Relaxed structures from a DFT study of MeSH adsorbed on bare θ-TaN(0001), ending in Ta

They can include metastable forms and reference structures, such as a clean host or a free molecule. Learned potentials proposed many of the starting structures, and made any amorphous part.

A slab (CH4N36STa48), relaxed in RPBE with the first 36 atoms held:
90
Lattice="10.2676 0 0 -5.1338 8.892 0 0 0 30.348" pbc="T T F"
Ta 0 0 5.058
Ta 5.134 0 5.058
Ta 2.566 1.482 5.058
Ta 7.7 1.482 5.058
Ta 0 2.964 5.058
Ta 5.134 2.964 5.058
Ta -2.566 4.446 5.058
Ta 2.566 4.446 5.058
Ta 0 5.928 5.058
Ta 5.134 5.928 5.058
Ta -2.566 7.41 5.058
Ta 2.566 7.41 5.058
N 3.422 0 6.515
N 8.556 0 6.515
N 0.856 1.482 6.515
N 5.99 1.482 6.515
N -1.712 2.964 6.515
N 3.422 2.964 6.515
N 0.856 4.446 6.515
N 5.99 4.446 6.515
N -1.712 5.928 6.515
N 3.422 5.928 6.515
N -4.278 7.41 6.515
N 0.856 7.41 6.515
Ta 0 0 7.971
Ta 5.134 0 7.971
Ta 2.566 1.482 7.971
Ta 7.7 1.482 7.971
Ta 0 2.964 7.971
Ta 5.134 2.964 7.971
Ta -2.566 4.446 7.971
Ta 2.566 4.446 7.971
Ta 0 5.928 7.971
Ta 5.134 5.928 7.971
Ta -2.566 7.41 7.971
Ta 2.566 7.41 7.971
N 8.555 0.001 9.429
N 0.854 1.482 9.429
N 5.987 1.483 9.43
N -1.713 2.966 9.431
N 3.425 2.963 9.43
N 0.857 4.445 9.431
N 5.99 4.445 9.436
N -1.713 5.925 9.431
N 3.425 5.927 9.43
N 0.855 7.408 9.429
N 5.987 7.407 9.43
N -1.713 8.89 9.429
Ta 10.264 0.001 10.888
Ta 2.567 1.48 10.888
Ta 7.698 1.486 10.891
Ta 0.002 2.966 10.892
Ta 5.135 2.963 10.903
Ta 2.572 4.445 10.892
Ta 7.699 4.446 10.902
Ta 0.002 5.926 10.891
Ta 5.135 5.928 10.902
Ta -2.57 7.405 10.89
Ta 2.567 7.411 10.889
Ta -0.003 8.89 10.888
N 8.548 0.004 12.315
N 0.855 1.481 12.322
N 5.988 1.467 12.319
N -1.704 2.956 12.322
N 3.416 2.958 12.319
N 0.865 4.443 12.323
N 5.99 4.445 12.346
N -1.704 5.934 12.322
N 3.416 5.932 12.319
N -4.28 7.423 12.318
N 0.855 7.408 12.322
N -1.718 8.885 12.314
Ta -0.005 0.013 13.791
Ta 7.708 1.441 13.788
Ta 2.553 1.488 13.793
Ta 5.112 2.912 13.83
Ta 0.002 2.954 13.799
Ta -2.522 4.447 13.819
Ta 2.56 4.443 13.788
Ta 0.003 5.934 13.797
Ta 5.114 5.977 13.827
Ta -2.56 7.45 13.787
Ta 2.554 7.398 13.793
Ta -0.004 8.874 13.793
H -0.833 4.447 14.889
S 5.966 4.428 15.576
C 6.021 4.449 17.424
H 6.525 3.531 17.746
H 6.579 5.342 17.724
H 4.986 4.484 17.781
